Relaxed surfaces of ReOsBaNaO6 (F-43m)

Miller indices refer to the conventional cell with roughly a = 7.9 Å. A slab's termination, or an adsorbate's site, needn't be the most stable one. Unless it was free, the lattice is the bulk crystal's, which may come from another functional.

A (100) slab (3 Ba, 3 Na, 18 O, 3 Os and 3 Re atoms, net moment 2 μB), relaxed in r2SCAN with the first 10 atoms held:
30
Lattice="5.5732 0 0 0 5.5732 0 0 0 25.6686" pbc="T T F"
O 2.787 2.787 11.841
O 0 0 11.874
Ba 2.787 0 11.857
Na 0 2.787 11.857
Re 0 0 13.828
O 1.382 1.382 13.828
O 4.192 1.382 13.828
Os 2.787 2.787 13.828
O 1.382 4.192 13.828
O 4.192 4.192 13.828
Ba 0 2.787 7.84
O 0 0 7.905
O 2.787 2.787 7.942
Na 2.787 0 8.249
Os 0 0 9.838
Re 2.787 2.787 9.835
O 1.392 1.41 9.851
O 4.181 1.41 9.851
O 1.392 4.163 9.851
O 4.181 4.163 9.851
O 0 0 15.725
Ba 0 2.787 15.888
O 2.787 2.787 15.881
Na 2.787 0 16.19
Re 2.787 2.787 17.771
Os 0 0 17.944
O 1.418 1.412 17.921
O 4.155 1.412 17.921
O 1.418 4.161 17.921
O 4.155 4.161 17.921

A (111) slab (3 Ba, 3 Na, 18 O, 3 Os and 3 Re atoms, net moment 1.3 μB), relaxed in r2SCAN with the first 10 atoms held:
30
Lattice="5.5732 0 0 -2.7866 4.8266 0 0 0 28.3139" pbc="T T F"
Ba 0 0 12.451
O -1.382 2.42 12.46
O 1.382 2.42 12.46
O 0 4.813 12.46
Re 0 3.218 13.588
O 0 1.622 14.716
Na 2.787 1.609 14.726
O -1.382 4.015 14.716
O 1.382 4.015 14.716
Os 0 0 15.863
Ba 2.787 1.609 7.807
O 0 1.524 8.013
O -1.466 4.064 8.013
O 1.466 4.064 8.013
Re 0 0 8.977
Na 0 3.218 9.794
O 1.394 0.805 10.168
O 4.179 0.805 10.168
O 2.787 3.217 10.168
Os 2.787 1.609 11.312
Ba 0 3.218 16.861
O 1.38 0.797 17.105
O 4.193 0.797 17.105
O 2.787 3.233 17.105
Re 2.787 1.609 18.248
Na 0 0 18.962
O 2.787 0.152 19.526
O 1.525 2.337 19.526
O 4.048 2.337 19.526
Os 0 3.218 19.933

A (110) slab (4 Ba, 4 Na, 24 O, 4 Os and 4 Re atoms, net moment 2.4 μB), relaxed in r2SCAN:
40
Lattice="5.5732 0 0 0 7.8817 0 0 0 26.9233" pbc="T T F"
O 1.359 7.768 8.133
O 4.215 7.768 8.133
Ba 2.787 1.83 9.062
Na 2.787 6.162 9.331
Re 0 7.788 9.264
O 0 1.944 9.409
O 0 5.897 9.47
Os 0 3.938 9.634
O 1.676 4.009 10.343
O 3.897 4.009 10.343
O 1.388 0.037 10.759
O 4.185 0.037 10.759
O 2.787 2.025 11.989
Re 2.787 3.972 11.953
Os 2.787 0.036 12.136
Na 0 1.753 12.1
O 2.787 5.927 12.08
Ba 0 6.005 12.181
O 1.399 3.959 13.36
O 4.174 3.959 13.36
O 1.387 0.018 13.563
O 4.186 0.018 13.563
Ba 2.787 2.064 14.742
O 0 1.986 14.843
Os 0 3.977 14.788
Na 2.787 5.694 14.823
O 0 5.966 14.934
Re 0 0.031 14.97
O 1.398 3.978 16.165
O 4.175 3.978 16.165
O 1.11 0.068 16.58
O 4.463 0.068 16.58
Os 2.787 7.878 17.289
O 2.787 1.956 17.454
O 2.787 5.885 17.515
Na 0 2.221 17.593
Re 2.787 3.847 17.659
Ba 0 5.771 17.861
O 1.428 3.827 18.791
O 4.145 3.827 18.791

A (311) slab (5 Ba, 5 Na, 30 O, 5 Os and 5 Re atoms, net moment 2.1 μB), relaxed in r2SCAN with the first 16 atoms held:
50
Lattice="5.5732 0 0 -2.7866 9.2422 0 0 0 27.6772" pbc="T T F"
Re 0 5.041 12.059
O -1.382 6.291 12.648
O 1.382 6.291 12.648
Ba 0 1.68 12.653
O 2.787 1.673 12.668
Os 2.787 7.562 13.247
O 0 4.208 13.826
Na 2.787 4.201 13.841
O -1.382 8.833 13.846
O 1.382 8.833 13.846
Re 2.787 0.84 14.435
O 1.405 2.09 15.024
O 4.168 2.09 15.024
Ba 0 6.722 15.029
O 2.787 6.715 15.044
Os 0 3.361 15.623
Ba 2.787 1.304 7.806
O 0 1.311 8.016
O -1.461 8.272 8.64
O 1.461 8.272 8.64
O 2.787 3.432 9.105
Os 0 7.245 9.101
Na 0 3.325 9.314
Re 0 0.202 9.563
O 0 5.733 10.145
Ba 2.787 5.871 10.221
O 1.433 1.289 10.295
O 4.14 1.289 10.295
Os 2.787 2.573 10.865
O 2.787 8.381 11.352
O 1.389 3.822 11.452
O 4.184 3.822 11.452
Na 0 8.609 11.71
O 2.787 0.002 16.108
O 1.422 4.604 16.218
O 4.151 4.604 16.218
Na 2.787 8.97 16.323
Re 2.787 5.804 16.926
O 0 2.532 17.541
O -1.402 6.976 17.455
O 1.402 6.976 17.455
Ba 2.787 2.464 17.579
Os 0 8.226 18.028
O 1.318 0.197 18.473
O 4.256 0.197 18.473
O 2.787 4.928 18.498
Na 0 5.036 18.602
Re 0 1.499 19.069
O 1.29 2.254 19.959
O 4.283 2.254 19.959
